Relaxed crystal structures

MgGa2O4 (P21/c), relaxed in r2SCAN:
{"group": "P2_1/c", "cell": {"a": 7.818, "b": 8.69, "c": 10.545, "beta": 102.21}, "sites": [["Mg", "4e", 0.0876, 0.2627, 0.09], ["Mg", "4e", 0.4987, 0.2515, 0.1148], ["Ga", "4e", 0.1965, 0.5725, 0.1341], ["Ga", "4e", 0.2176, 0.0472, 0.3633], ["Ga", "4e", 0.2884, 0.5995, 0.6112], ["Ga", "4e", 0.3083, 0.1075, 0.8755], ["O", "4e", -0.0009, 0.5357, 0.8469], ["O", "4e", 0.1195, 0.7546, 0.055], ["O", "4e", 0.2414, 0.0919, 0.0357], ["O", "4e", 0.2091, 0.2304, 0.2741], ["O", "4e", 0.2848, 0.0876, 0.5419], ["O", "4e", 0.3389, 0.5766, 0.297], ["O", "4e", 0.346, 0.5891, 0.7897], ["O", "4e", 0.4731, 0.6911, 0.5595]]}
